Relaxed structures: Al0.1875Ga0.8125N/Al0.8125Ga0.1875N on Al0.1875Ga0.8125N(10−10)

Each layer is strained to the substrate's lattice, and an alloy is one quasirandom cell.

Bulk Al0.8125Ga0.1875N, strained in its (10-10) plane (13 Al, 3 Ga and 16 N atoms), relaxed in r2SCAN+rVV10:
32
Lattice="10.284 0 0 0 6.334 0 0 -3.167 5.335" pbc="T T T"
N 0.629 1.547 0.885
Al 3.862 1.579 0.892
N 5.786 1.583 0.903
Al 8.981 1.579 0.891
N 0.606 4.788 0.922
Al 3.875 4.755 0.897
N 5.796 4.75 0.905
Al 8.969 4.753 0.893
N 8.329 0.002 1.727
Al 1.291 0.001 1.77
N 3.225 -0.001 1.763
Al 6.413 0.001 1.773
Ga 1.285 3.169 1.771
N 3.275 3.168 1.764
Al 6.42 3.165 1.773
N 8.356 3.164 1.761
N 0.69 -0.034 3.555
Al 3.86 -0.006 3.558
N 5.791 -0.003 3.569
Ga 8.99 -0.003 3.562
N 0.607 3.204 3.59
Al 3.875 3.173 3.562
N 5.796 3.169 3.568
Al 8.97 3.169 3.56
Al 1.292 -1.589 4.448
N 3.225 -1.588 4.435
Al 6.412 -1.585 4.444
Ga 1.299 1.592 4.444
N 3.285 1.587 4.433
Al 6.41 1.584 4.442
N 8.333 1.615 4.448
N 8.329 -1.617 4.453

A superlattice of the two layers (32 Al, 32 Ga and 64 N atoms), relaxed in r2SCAN:
128
Lattice="10.284 0 0 0 6.334 0 0 0 21.635" pbc="T T T"
N 0.719 1.588 0.935
Ga 3.838 1.588 0.914
N 5.795 1.584 0.873
Ga 9.025 1.582 0.907
Ga 3.85 4.745 0.923
N 5.806 4.75 0.877
Ga 9.012 4.752 0.914
N 0.695 4.745 0.984
Al 1.284 0.004 1.832
N 3.177 -0.001 1.823
Ga 6.431 0.003 1.807
N 8.382 0.004 1.831
Al 1.296 3.162 1.839
Ga 6.421 3.164 1.815
N 8.373 3.163 1.824
N 3.196 3.167 1.875
N 0.685 0.003 3.622
Ga 3.853 0 3.649
N 5.801 0 3.64
N 0.677 3.164 3.62
N 5.747 3.167 3.641
Ga 9.015 0.001 3.659
Al 3.852 3.167 3.651
Ga 9.015 3.166 3.653
Ga 1.303 1.586 4.571
N 3.254 1.618 4.553
Ga 6.422 1.589 4.563
N 8.378 1.586 4.576
Ga 1.302 4.747 4.565
N 3.253 4.715 4.551
Ga 6.423 4.745 4.562
N 8.379 4.748 4.574
N 0.707 1.582 6.434
Ga 3.844 1.583 6.41
N 5.792 1.584 6.398
Ga 9.027 1.582 6.405
N 0.708 4.752 6.431
Ga 3.843 4.751 6.409
N 5.792 4.75 6.398
Ga 9.027 4.752 6.404
Al 1.299 0 7.301
Ga 6.424 0 7.319
N 8.372 0 7.317
Al 1.289 3.167 7.304
N 3.177 3.167 7.322
Ga 6.434 3.167 7.312
N 8.383 3.167 7.315
N 3.195 0 7.359
N 0.677 0.001 9.076
Al 3.843 0.001 9.142
N 5.742 0.001 9.141
Ga 9.01 0 9.148
N 0.685 3.167 9.092
N 5.798 3.167 9.143
Ga 9.01 3.167 9.149
Ga 3.847 3.167 9.15
Ga 1.295 1.576 10.036
Ga 1.297 4.759 10.03
N 3.26 1.545 10.072
Ga 6.418 1.577 10.064
N 8.379 1.583 10.081
N 3.26 4.79 10.07
Ga 6.417 4.758 10.063
N 8.377 4.751 10.079
N 0.607 1.546 11.87
Al 3.855 1.576 11.864
N 5.769 1.583 11.914
Al 8.973 1.584 11.863
N 0.606 4.791 11.857
Al 3.855 4.759 11.86
N 5.769 4.751 11.912
Al 8.974 4.752 11.859
N 3.211 0 12.732
N 8.318 0 12.684
Ga 1.276 3.174 12.729
N 3.26 3.169 12.723
N 8.345 3.168 12.727
Al 1.285 6.33 12.729
Al 6.403 -0.001 12.753
Al 6.411 3.168 12.752
Al 3.86 3.173 14.523
N 5.782 3.17 14.542
Al 8.957 3.171 14.524
N 0.678 6.296 14.515
Al 3.847 6.328 14.523
N 5.779 6.331 14.544
Ga 8.979 6.33 14.522
N 0.594 3.206 14.551
Ga 1.284 1.591 15.407
N 3.271 1.587 15.394
Al 6.396 1.585 15.409
N 8.321 1.615 15.409
Al 1.28 4.745 15.415
N 3.212 4.746 15.396
Al 6.398 4.749 15.413
N 8.315 4.718 15.415
N 0.593 1.619 17.226
Al 3.861 1.587 17.191
N 5.783 1.583 17.204
Al 8.956 1.586 17.188
N 0.616 4.715 17.189
Al 3.849 4.746 17.187
Al 8.968 4.747 17.186
N 5.773 4.75 17.203
N 8.316 3.169 18.017
Ga 1.272 0.001 18.084
N 3.262 0.001 18.057
Al 1.279 3.167 18.075
N 3.212 3.165 18.052
Al 6.399 3.168 18.066
Al 6.408 6.332 18.068
N 8.345 6.331 18.055
Al 8.964 0.002 19.85
Al 3.853 3.16 19.841
Ga 8.982 3.163 19.848
N 0.594 0.035 19.914
Al 3.867 0.005 19.851
N 5.785 0.002 19.861
N 0.675 3.131 19.863
N 5.781 3.164 19.86
N 8.315 1.549 20.723
N 3.204 1.582 20.691
Al 6.404 1.583 20.729
N 3.263 4.75 20.693
Al 6.403 4.75 20.727
N 8.322 4.783 20.721
Al 1.288 1.582 20.762
Ga 1.292 4.752 20.764
